Relaxed structures from a DFT study of Tc on Ga's site in InGaZnO4 (P2/m)

They can include metastable forms and reference structures, such as a clean host or a free molecule. Learned potentials proposed many of the starting structures, and made any amorphous part.

A periodic cell (Ga23In24O96TcZn24, net moment 4 μB), relaxed in DD-r2SCAN (24.7% exact exchange):
168
Lattice="-9.4467 3.2725 -8.5453 -1.9887 -9.8174 8.5453 -7.7065 6.545 8.5453" pbc="T T T"
O -11.392 4.935 -5.369
O -8.553 3.274 -5.266
In -7.579 1.635 -4.276
In -10.424 -0.019 -4.239
In -10.424 3.292 -4.242
O -6.617 -0.003 -3.274
O -12.322 3.268 -3.282
O -9.489 -1.647 -3.143
O -9.489 1.636 -3.149
Zn -12.366 0.019 -1.305
Zn -6.649 0.008 -1.3
Zn -12.363 3.274 -1.303
Zn -6.656 3.275 -1.312
Zn -12.373 6.545 -1.297
Ga -9.491 -1.637 -1.213
Ga -9.495 1.64 -1.221
Ga -3.794 1.664 -1.247
Ga -9.499 4.909 -1.219
Ga -15.223 8.177 -1.225
O -4.686 0.036 -1.07
O -10.403 -3.271 -1.027
O -10.399 0.002 -1.033
O -10.4 3.274 -1.04
O -7.657 -1.636 -0.918
O -13.387 1.647 -0.927
O -7.666 1.642 -0.919
O -13.378 4.904 -0.933
O -3.9 -1.634 0.83
O -9.471 -4.891 0.917
O -9.478 -1.632 0.915
O -9.488 1.643 0.919
O -3.777 1.662 0.923
O -15.177 4.883 0.927
O -9.49 4.905 0.924
O -15.212 8.177 0.927
O -6.749 -3.279 1.022
O -12.47 -3.209 1.021
O -12.464 0.024 1.029
O -6.758 0.011 1.031
O -0.971 0.223 0.995
O -12.457 3.274 1.028
O -6.757 3.273 1.038
O -12.469 6.54 1.028
Ga -7.645 -4.908 1.22
Ga -13.381 -1.594 1.226
Ga -7.641 -1.637 1.216
Tc -1.743 -1.639 1.175
Ga -7.657 1.639 1.228
Ga -13.373 1.651 1.231
Ga -13.356 4.903 1.241
Zn -10.471 -6.521 1.309
Zn -10.502 -3.265 1.296
Zn -4.784 -3.287 1.298
Zn -10.497 0.002 1.298
Zn -4.789 0.017 1.297
Zn -10.5 3.272 1.32
Zn -16.185 6.512 1.311
O -7.651 -4.906 3.149
O -7.646 -1.64 3.145
O -13.382 -1.625 3.155
O -1.873 -1.636 3.171
O -13.377 1.647 3.156
O -7.658 1.638 3.158
O -13.356 4.906 3.171
O -7.664 4.904 3.167
O -13.376 8.172 3.153
O -10.547 -3.274 3.268
O -4.809 -3.268 3.272
O -10.539 -0.004 3.266
O -4.811 0.001 3.272
O -16.264 3.273 3.276
O -10.541 3.273 3.29
O -4.828 3.277 3.278
O -16.258 6.539 3.281
O -10.544 6.536 3.289
In -6.714 -6.542 4.254
In -9.567 -4.905 4.266
In -3.853 -4.91 4.275
In -12.431 -3.259 4.282
In -6.706 -3.27 4.263
In -15.294 -1.633 4.274
In -9.569 -1.64 4.259
In -3.851 -1.634 4.273
In -12.434 0 4.259
In -6.708 -0.003 4.259
In -15.29 1.637 4.272
In -9.572 1.627 4.279
In -3.854 1.643 4.279
In -12.425 3.273 4.301
In -6.715 3.269 4.278
In -15.283 4.903 4.274
In -9.572 4.905 4.293
In -12.427 6.542 4.298
O -8.599 -6.543 5.262
O -2.883 -6.543 5.272
O -14.323 -3.262 5.276
O -8.596 -3.273 5.259
O -2.875 -3.262 5.264
O -14.321 0.001 5.267
O -8.592 -0.016 5.257
O -14.323 3.271 5.272
O -8.601 3.263 5.283
O -5.78 -8.164 5.369
O -11.478 -4.897 5.394
O -5.77 -4.904 5.379
O -11.486 -1.634 5.382
O -5.765 -1.635 5.384
O -17.205 1.634 5.394
O -11.494 1.615 5.37
O -5.769 1.628 5.386
O -11.468 4.908 5.43
Zn -2.925 -6.512 7.243
Zn -8.642 -3.286 7.231
Zn -14.364 -0.009 7.237
Zn -8.642 -0.039 7.23
Zn -8.626 3.193 7.246
Zn -14.352 3.266 7.247
Zn -8.629 6.618 7.247
Ga -5.775 -4.896 7.308
Ga -11.492 -1.649 7.312
Ga -5.771 -1.634 7.315
Ga -17.2 1.64 7.323
Ga -11.497 1.607 7.3
Ga -5.76 1.625 7.317
Ga -11.511 4.909 7.371
O -6.684 -6.523 7.511
O -12.396 -3.278 7.513
O -6.68 -3.264 7.51
O -18.098 0.002 7.514
O -12.402 -0.022 7.516
O -6.677 -0.002 7.517
O -12.388 3.235 7.473
O -6.658 3.26 7.513
O -3.964 -8.13 7.58
O -9.659 -4.914 7.625
O -3.947 -4.877 7.612
O -9.665 -1.665 7.617
O -15.381 -1.64 7.631
O -15.369 1.63 7.619
O -9.677 1.577 7.576
O -9.607 4.905 7.662
O -5.761 -4.896 9.465
O -11.479 -1.653 9.472
O -5.754 -1.639 9.465
O -11.479 1.613 9.466
O -8.672 3.045 9.536
O -8.74 -3.295 9.583
O -8.74 -0.066 9.577
O -14.464 -0.007 9.578
Ga -3.951 -8.077 9.797
Zn -6.785 -6.526 9.848
Ga -9.649 -4.919 9.782
Ga -9.653 -1.678 9.782
Ga -15.366 -1.642 9.771
Zn -12.501 -0.018 9.842
Zn -6.775 -0.007 9.847
Ga -9.665 1.53 9.8
Zn -12.497 -3.28 9.862
Zn -6.778 -3.267 9.85
O -9.652 -1.652 11.713
O -9.648 1.615 11.722
O -6.82 -3.269 11.823
O -12.527 0 11.815
In -8.705 -3.278 12.828
In -11.565 -1.635 12.826
In -8.701 -0.012 12.83
O -10.594 -3.273 13.83
O -7.763 -4.912 13.937

A periodic cell (Ga23In24O96TcZn24, charge +2, net moment 2 μB), relaxed in r2SCAN:
168
Lattice="-9.5138 3.2959 -8.5977 -2.0024 -9.8877 8.5977 -7.7605 6.5918 8.5977" pbc="T T T"
O -11.458 4.932 -5.426
O -8.631 3.297 -5.302
In -7.632 1.648 -4.283
In -10.493 -0.03 -4.212
In -10.496 3.324 -4.22
O -6.633 -0.005 -3.282
O -12.417 3.294 -3.283
O -9.551 -1.676 -3.151
O -9.557 1.649 -3.16
Zn -12.459 -0.004 -1.286
Zn -6.696 -0.007 -1.303
Zn -12.464 3.296 -1.291
Zn -6.693 3.294 -1.303
Zn -12.463 6.596 -1.306
Ga -9.566 -1.654 -1.203
Ga -9.563 1.643 -1.21
Ga -3.801 1.633 -1.223
Ga -9.565 4.953 -1.216
Ga -15.341 8.237 -1.228
O -10.48 -0.005 -1.053
O -10.487 -3.301 -1.014
O -10.48 3.299 -1.04
O -7.713 -1.649 -0.912
O -4.687 -0.054 -0.947
O -13.483 1.647 -0.935
O -7.708 1.641 -0.924
O -13.489 4.949 -0.921
O -9.556 -4.931 0.935
O -9.559 -1.638 0.925
O -9.558 1.638 0.91
O -3.811 1.658 0.938
O -15.319 4.925 0.928
O -9.553 4.941 0.926
O -15.312 8.235 0.944
O -12.549 -3.272 1.04
O -6.802 -3.292 1.035
O -12.548 0.006 1.019
O -6.8 0.001 1.03
O -12.557 3.29 1.025
O -6.79 3.29 1.024
O -12.56 6.591 1.035
O -1.055 -0.033 1.106
Ga -7.708 -4.944 1.239
Ga -13.469 -1.626 1.243
Ga -7.717 -1.642 1.244
O -3.739 -1.643 1.159
Ga -13.468 1.644 1.228
Ga -7.713 1.654 1.226
Ga -13.464 4.938 1.214
Zn -10.492 -6.582 1.339
Zn -4.874 -3.367 1.339
Zn -10.572 -3.28 1.321
Tc -1.943 -1.648 1.255
Zn -10.582 0.002 1.322
Zn -4.876 0.079 1.342
Zn -10.579 3.29 1.27
Zn -16.247 6.575 1.347
O -7.691 4.941 3.147
O -7.707 -4.944 3.176
O -13.469 -1.639 3.181
O -7.713 -1.639 3.181
O -1.918 -1.649 3.206
O -13.473 1.633 3.173
O -7.711 1.649 3.168
O -13.479 4.941 3.158
O -13.473 8.256 3.17
O -10.617 -3.29 3.296
O -4.854 -3.287 3.301
O -10.628 0.003 3.299
O -4.859 -0.002 3.305
O -16.367 3.287 3.313
O -10.62 3.28 3.251
O -4.85 3.296 3.294
O -16.384 6.585 3.306
O -10.619 6.609 3.25
In -12.524 3.281 4.239
In -9.628 4.944 4.182
In -12.523 6.604 4.235
In -6.759 -6.591 4.322
In -9.634 -4.934 4.304
In -3.885 -4.948 4.321
In -12.515 -3.28 4.304
In -6.769 -3.294 4.311
In -15.395 -1.647 4.312
In -9.643 -1.64 4.315
In -12.519 0.005 4.325
In -6.774 0.007 4.318
In -15.394 1.64 4.324
In -9.644 1.65 4.278
In -3.885 1.653 4.318
In -6.757 3.297 4.28
In -15.385 4.932 4.322
In -3.913 -1.647 4.36
O -8.666 -6.589 5.313
O -2.907 -6.608 5.319
O -14.415 -3.3 5.314
O -8.666 -3.289 5.316
O -2.903 -3.293 5.315
O -14.418 -0.003 5.329
O -8.678 0.024 5.325
O -14.386 3.29 5.327
O -8.679 3.323 5.275
O -11.55 4.943 5.345
O -5.8 -8.275 5.444
O -11.56 -4.921 5.44
O -5.811 -4.943 5.431
O -11.57 -1.639 5.439
O -5.828 -1.643 5.437
O -17.336 1.623 5.445
O -5.824 1.662 5.437
O -11.558 1.686 5.45
Zn -8.695 3.282 7.204
Ga -11.586 4.944 7.193
Zn -8.694 6.603 7.204
Zn -2.943 -6.595 7.3
Zn -8.698 -3.29 7.295
Zn -14.461 0.003 7.307
Zn -8.702 0.005 7.302
Zn -14.46 3.298 7.302
Ga -5.811 -4.946 7.375
Ga -5.822 -1.651 7.385
Ga -11.568 -1.635 7.376
Ga -17.335 1.647 7.38
Ga -5.827 1.644 7.376
Ga -11.562 1.666 7.379
O -6.712 -6.609 7.565
O -12.488 -3.285 7.584
O -6.726 -3.302 7.57
O -18.278 -0.005 7.627
O -12.475 0.024 7.576
O -6.734 0 7.573
O -6.764 3.298 7.621
O -3.944 -8.28 7.744
O -3.962 -4.953 7.672
O -9.716 -4.943 7.68
O -15.498 -1.646 7.682
O -9.719 -1.639 7.681
O -15.485 1.653 7.687
O -12.448 3.352 7.66
O -9.768 4.942 7.743
O -9.705 1.689 7.751
O -5.798 -4.943 9.521
O -5.799 -1.653 9.521
O -11.554 -1.638 9.523
O -11.569 1.641 9.546
O -8.787 -3.299 9.628
O -14.556 0.002 9.621
O -8.785 -0.02 9.643
O -8.812 3.327 9.714
Ga -9.7 -4.946 9.798
Ga -9.707 -1.667 9.827
Ga -15.457 -1.647 9.821
Ga -3.985 -8.157 9.855
Zn -6.832 -6.566 9.912
Zn -12.58 -3.291 9.863
Zn -6.817 -3.298 9.912
Zn -12.593 -0.02 9.916
Zn -6.811 -0.019 9.931
Ga -9.74 1.566 9.862
O -9.711 -1.652 11.772
O -9.702 1.653 11.779
O -6.852 -3.299 11.895
O -12.626 0.004 11.897
In -8.756 -3.302 12.878
In -11.642 -1.648 12.875
In -8.758 -0.019 12.915
O -10.68 -3.324 13.873
O -7.833 -4.948 14.037

A periodic cell (Ga23In24O96TcZn24, charge +1, net moment 3 μB), relaxed in r2SCAN:
168
Lattice="-9.5138 3.2959 -8.5977 -2.0024 -9.8877 8.5977 -7.7605 6.5918 8.5977" pbc="T T T"
O -11.474 4.972 -5.396
O -8.625 3.301 -5.308
In -7.636 1.648 -4.295
In -10.493 -0.031 -4.239
In -10.496 3.326 -4.246
O -6.643 -0.003 -3.283
O -12.41 3.289 -3.29
O -9.549 -1.669 -3.15
O -9.555 1.649 -3.163
Zn -12.454 0.011 -1.3
Zn -6.681 -0.004 -1.304
Zn -12.456 3.296 -1.3
Zn -6.698 3.296 -1.313
Zn -12.471 6.599 -1.294
Ga -9.558 -1.649 -1.206
Ga -9.557 1.645 -1.217
Ga -3.809 1.657 -1.237
Ga -9.568 4.95 -1.217
Ga -15.354 8.237 -1.226
O -10.484 -3.292 -1.017
O -10.477 -0.001 -1.041
O -4.685 -0.026 -0.988
O -10.478 3.296 -1.036
O -7.704 -1.647 -0.914
O -7.704 1.641 -0.923
O -13.481 1.654 -0.931
O -13.484 4.941 -0.925
O -9.547 -4.924 0.93
O -9.543 -1.638 0.924
O -9.546 1.643 0.914
O -3.807 1.679 0.929
O -15.312 4.919 0.929
O -9.558 4.942 0.925
O -15.351 8.235 0.941
O -6.77 -3.292 1.028
O -12.55 -3.24 1.031
O -3.731 -1.638 1.018
O -12.544 0.018 1.026
O -6.77 0 1.029
O -12.549 3.295 1.029
O -6.792 3.291 1.029
O -12.568 6.593 1.031
O -1.054 0.142 1.068
Ga -7.696 -4.936 1.23
Tc -1.838 -1.654 1.215
Ga -13.473 -1.608 1.241
Ga -7.692 -1.645 1.229
Ga -7.698 1.644 1.225
Ga -13.468 1.654 1.231
Ga -13.463 4.937 1.225
Zn -10.549 -6.558 1.318
Zn -10.573 -3.277 1.313
Zn -4.804 -3.322 1.312
Zn -10.572 0.003 1.313
Zn -4.809 0.037 1.316
Zn -10.573 3.288 1.289
Zn -16.303 6.553 1.327
O -7.704 -4.939 3.168
O -1.872 -1.65 3.186
O -13.477 -1.632 3.181
O -7.703 -1.646 3.167
O -13.476 1.645 3.173
O -7.707 1.643 3.167
O -13.468 4.94 3.17
O -7.704 4.937 3.161
O -13.482 8.245 3.165
O -10.623 -3.291 3.29
O -4.839 -3.287 3.286
O -10.624 0 3.291
O -4.842 0 3.292
O -16.373 3.29 3.308
O -10.617 3.283 3.27
O -4.857 3.302 3.297
O -16.377 6.582 3.301
O -10.621 6.596 3.27
In -9.632 4.94 4.237
In -6.764 -6.59 4.301
In -9.634 -4.934 4.293
In -3.883 -4.948 4.313
In -12.521 -3.275 4.317
In -6.756 -3.293 4.294
In -15.403 -1.643 4.312
In -9.638 -1.647 4.297
In -3.888 -1.646 4.322
In -12.523 0.005 4.311
In -6.759 -0.001 4.296
In -15.397 1.645 4.318
In -9.641 1.641 4.29
In -3.883 1.657 4.319
In -12.518 3.287 4.271
In -6.761 3.293 4.289
In -15.387 4.934 4.317
In -12.522 6.597 4.266
O -8.667 -6.587 5.304
O -2.909 -6.603 5.319
O -14.426 -3.284 5.327
O -8.658 -3.293 5.303
O -2.896 -3.285 5.307
O -14.425 0.001 5.326
O -8.661 0.001 5.304
O -14.397 3.293 5.325
O -8.672 3.302 5.291
O -5.823 -8.256 5.423
O -11.558 -4.923 5.439
O -5.81 -4.939 5.419
O -11.568 -1.639 5.432
O -5.811 -1.646 5.424
O -17.332 1.632 5.444
O -5.817 1.65 5.429
O -11.574 1.663 5.43
O -11.544 4.942 5.397
Zn -8.695 3.229 7.24
Zn -8.697 6.652 7.244
Zn -2.946 -6.568 7.297
Zn -8.701 -3.302 7.282
Zn -14.471 -0.003 7.304
Zn -8.703 -0.028 7.284
Zn -14.443 3.299 7.303
Ga -11.552 4.945 7.282
Ga -5.814 -4.937 7.364
Ga -5.816 -1.65 7.371
Ga -11.574 -1.647 7.372
Ga -11.568 1.64 7.367
Ga -5.819 1.636 7.371
Ga -17.329 1.655 7.382
O -6.726 -6.588 7.556
O -12.494 -3.293 7.577
O -6.73 -3.294 7.562
O -18.263 0.006 7.605
O -12.491 0.002 7.57
O -6.733 -0.006 7.567
O -12.443 3.324 7.619
O -6.746 3.285 7.596
O -3.97 -8.219 7.667
O -9.721 -4.948 7.678
O -3.969 -4.924 7.664
O -9.728 -1.665 7.673
O -15.511 -1.645 7.692
O -9.726 1.621 7.67
O -15.477 1.657 7.682
O -9.69 4.938 7.717
O -5.801 -4.935 9.52
O -11.561 -1.651 9.523
O -5.799 -1.654 9.521
O -11.563 1.622 9.532
O -8.791 -3.312 9.633
O -8.789 -0.056 9.638
O -14.566 -0.004 9.625
O -8.804 3.148 9.667
Ga -9.708 -4.953 9.813
Ga -9.716 -1.686 9.834
Ga -15.489 -1.647 9.821
Ga -3.982 -8.129 9.868
Zn -6.833 -6.565 9.913
Zn -12.59 -3.296 9.885
Zn -6.822 -3.294 9.913
Zn -12.598 -0.021 9.911
Zn -6.818 -0.02 9.923
Ga -9.736 1.535 9.871
O -9.719 -1.661 11.779
O -9.715 1.622 11.802
O -6.861 -3.294 11.896
O -12.625 -0.001 11.891
In -8.764 -3.302 12.891
In -11.649 -1.649 12.892
In -8.762 -0.02 12.92
O -10.678 -3.314 13.893
O -7.834 -4.946 14.036

A periodic cell (Ga23In24O96TcZn24, net moment 4 μB), relaxed in r2SCAN:
168
Lattice="-9.5138 3.2959 -8.5977 -2.0024 -9.8877 8.5977 -7.7605 6.5918 8.5977" pbc="T T T"
O -11.475 4.972 -5.404
O -8.613 3.298 -5.307
In -10.496 -0.02 -4.264
In -7.633 1.646 -4.303
In -10.497 3.316 -4.268
O -6.663 -0.003 -3.286
O -12.41 3.29 -3.297
O -9.556 -1.66 -3.159
O -9.554 1.648 -3.165
Zn -12.454 0.02 -1.312
Zn -6.694 0.006 -1.303
Zn -12.452 3.298 -1.309
Zn -6.704 3.298 -1.318
Zn -12.462 6.592 -1.302
Ga -9.56 -1.649 -1.216
Ga -9.563 1.651 -1.224
Ga -3.823 1.676 -1.249
Ga -9.568 4.944 -1.224
Ga -15.333 8.235 -1.226
O -4.72 0.033 -1.066
O -10.483 -3.294 -1.025
O -10.478 0.002 -1.034
O -10.48 3.297 -1.042
O -7.708 -1.648 -0.921
O -13.48 1.66 -0.929
O -7.716 1.653 -0.922
O -13.472 4.939 -0.934
O -3.897 -1.646 0.842
O -9.544 -4.93 0.923
O -9.547 -1.644 0.919
O -9.557 1.654 0.921
O -3.813 1.677 0.926
O -15.292 4.922 0.931
O -9.56 4.94 0.926
O -15.318 8.234 0.928
O -6.788 -3.302 1.023
O -12.553 -3.23 1.023
O -12.547 0.025 1.031
O -6.795 0.009 1.031
O -0.987 0.226 1.004
O -12.541 3.299 1.029
O -6.8 3.296 1.038
O -12.552 6.587 1.028
Ga -7.699 -4.943 1.223
Tc -1.718 -1.651 1.181
Ga -13.475 -1.603 1.23
Ga -7.693 -1.649 1.219
Ga -7.708 1.649 1.23
Ga -13.467 1.663 1.235
Ga -13.452 4.939 1.244
Zn -10.553 -6.576 1.312
Zn -10.576 -3.29 1.301
Zn -4.808 -3.303 1.299
Zn -10.57 0.002 1.302
Zn -4.813 0.01 1.299
Zn -10.574 3.294 1.323
Zn -16.308 6.566 1.315
O -7.705 -4.941 3.165
O -7.701 -1.652 3.161
O -13.478 -1.635 3.172
O -1.878 -1.648 3.185
O -7.712 1.648 3.173
O -13.472 1.659 3.173
O -13.451 4.941 3.187
O -7.719 4.939 3.182
O -13.47 8.23 3.17
O -10.622 -3.297 3.281
O -4.842 -3.291 3.283
O -10.614 -0.005 3.279
O -4.843 0.001 3.283
O -16.379 3.296 3.291
O -10.616 3.296 3.302
O -4.862 3.302 3.292
O -16.373 6.584 3.294
O -10.62 6.583 3.301
In -6.762 -6.589 4.281
In -9.634 -4.94 4.289
In -3.881 -4.945 4.301
In -12.52 -3.282 4.309
In -6.753 -3.293 4.288
In -9.636 -1.652 4.285
In -15.403 -1.643 4.304
In -3.876 -1.645 4.294
In -12.522 0.001 4.285
In -6.754 -0.003 4.284
In -15.398 1.649 4.3
In -9.639 1.638 4.302
In -3.882 1.655 4.306
In -12.512 3.296 4.327
In -6.762 3.292 4.302
In -15.391 4.938 4.301
In -9.64 4.94 4.316
In -12.514 6.589 4.325
O -8.661 -6.589 5.3
O -2.905 -6.59 5.312
O -14.425 -3.285 5.316
O -8.657 -3.297 5.297
O -2.896 -3.283 5.301
O -14.422 0.002 5.308
O -8.653 -0.015 5.296
O -14.423 3.295 5.313
O -8.662 3.285 5.317
O -5.821 -8.223 5.407
O -11.558 -4.931 5.429
O -5.81 -4.938 5.415
O -11.566 -1.645 5.418
O -5.804 -1.647 5.419
O -17.327 1.644 5.432
O -11.574 1.628 5.407
O -5.809 1.64 5.422
O -11.545 4.942 5.467
Zn -2.947 -6.557 7.29
Zn -8.704 -3.31 7.277
Zn -14.467 -0.008 7.286
Zn -8.704 -0.04 7.276
Ga -11.58 1.619 7.35
Zn -8.689 3.212 7.286
Zn -14.451 3.291 7.297
Zn -8.692 6.669 7.288
Ga -5.817 -4.929 7.357
Ga -11.574 -1.661 7.36
Ga -5.813 -1.645 7.363
Ga -5.804 1.638 7.367
Ga -17.324 1.651 7.374
Ga -11.581 4.944 7.421
O -12.477 3.262 7.53
O -3.989 -8.187 7.634
O -6.737 -6.568 7.56
O -12.489 -3.302 7.563
O -6.733 -3.287 7.56
O -18.236 0.002 7.57
O -12.495 -0.023 7.566
O -6.73 -0.002 7.569
O -9.743 1.587 7.628
O -6.715 3.283 7.568
O -9.724 -4.949 7.675
O -3.972 -4.91 7.661
O -15.487 -1.651 7.677
O -9.731 -1.677 7.666
O -15.475 1.643 7.67
O -9.658 4.94 7.704
O -5.805 -4.931 9.519
O -11.563 -1.665 9.527
O -5.799 -1.65 9.521
O -11.568 1.622 9.521
O -8.796 -3.319 9.636
O -8.797 -0.068 9.631
O -14.561 -0.007 9.63
O -8.742 3.065 9.597
Ga -9.716 -4.954 9.836
Ga -15.471 -1.654 9.828
Ga -9.72 -1.692 9.837
Ga -3.985 -8.129 9.854
Zn -6.834 -6.57 9.907
Zn -12.584 -3.305 9.919
Zn -6.824 -3.289 9.909
Zn -12.591 -0.02 9.9
Zn -6.822 -0.006 9.906
Ga -9.739 1.535 9.857
O -9.721 -1.664 11.781
O -9.718 1.625 11.792
O -6.867 -3.293 11.89
O -12.616 0 11.881
In -8.766 -3.301 12.905
In -11.647 -1.647 12.902
In -8.763 -0.013 12.91
O -10.669 -3.296 13.918
O -7.82 -4.946 14.028
